Relaxed point defects in LaThCu4 (P6/mmm)

Each is one defect in a periodic cell, named by the atoms that it adds and removes. Nearby atoms may have rearranged, and its site needn't be the most stable one. Unless it was free, the lattice is the bulk crystal's, which may come from another functional.

One interstitial H atom (Cu12HLa3Th3), relaxed in r2SCAN with the lattice free:
19
Lattice="0 0 7.6115 6.4365 3.7161 0 -6.4365 3.7161 0" pbc="T T T"
Cu -4.292 4.901 1.825
Cu -0.001 4.901 2.05
Cu 4.29 4.901 2.05
Cu -0.031 2.441 2.052
Cu 2.145 6.105 2.052
Cu -2.117 6.157 2.052
Th 2.145 3.564 3.795
Th -6.352 3.712 3.795
Th -2.232 3.712 3.795
Cu -0.031 2.441 5.538
Cu -0.001 4.901 5.54
Cu 4.29 4.901 5.54
Cu 2.145 6.105 5.538
Cu -2.117 6.157 5.538
Cu -4.292 4.901 5.765
La -2.153 3.666 7.601
La 2.145 3.655 7.601
H -4.292 4.901 7.601
La 0.006 7.382 7.601
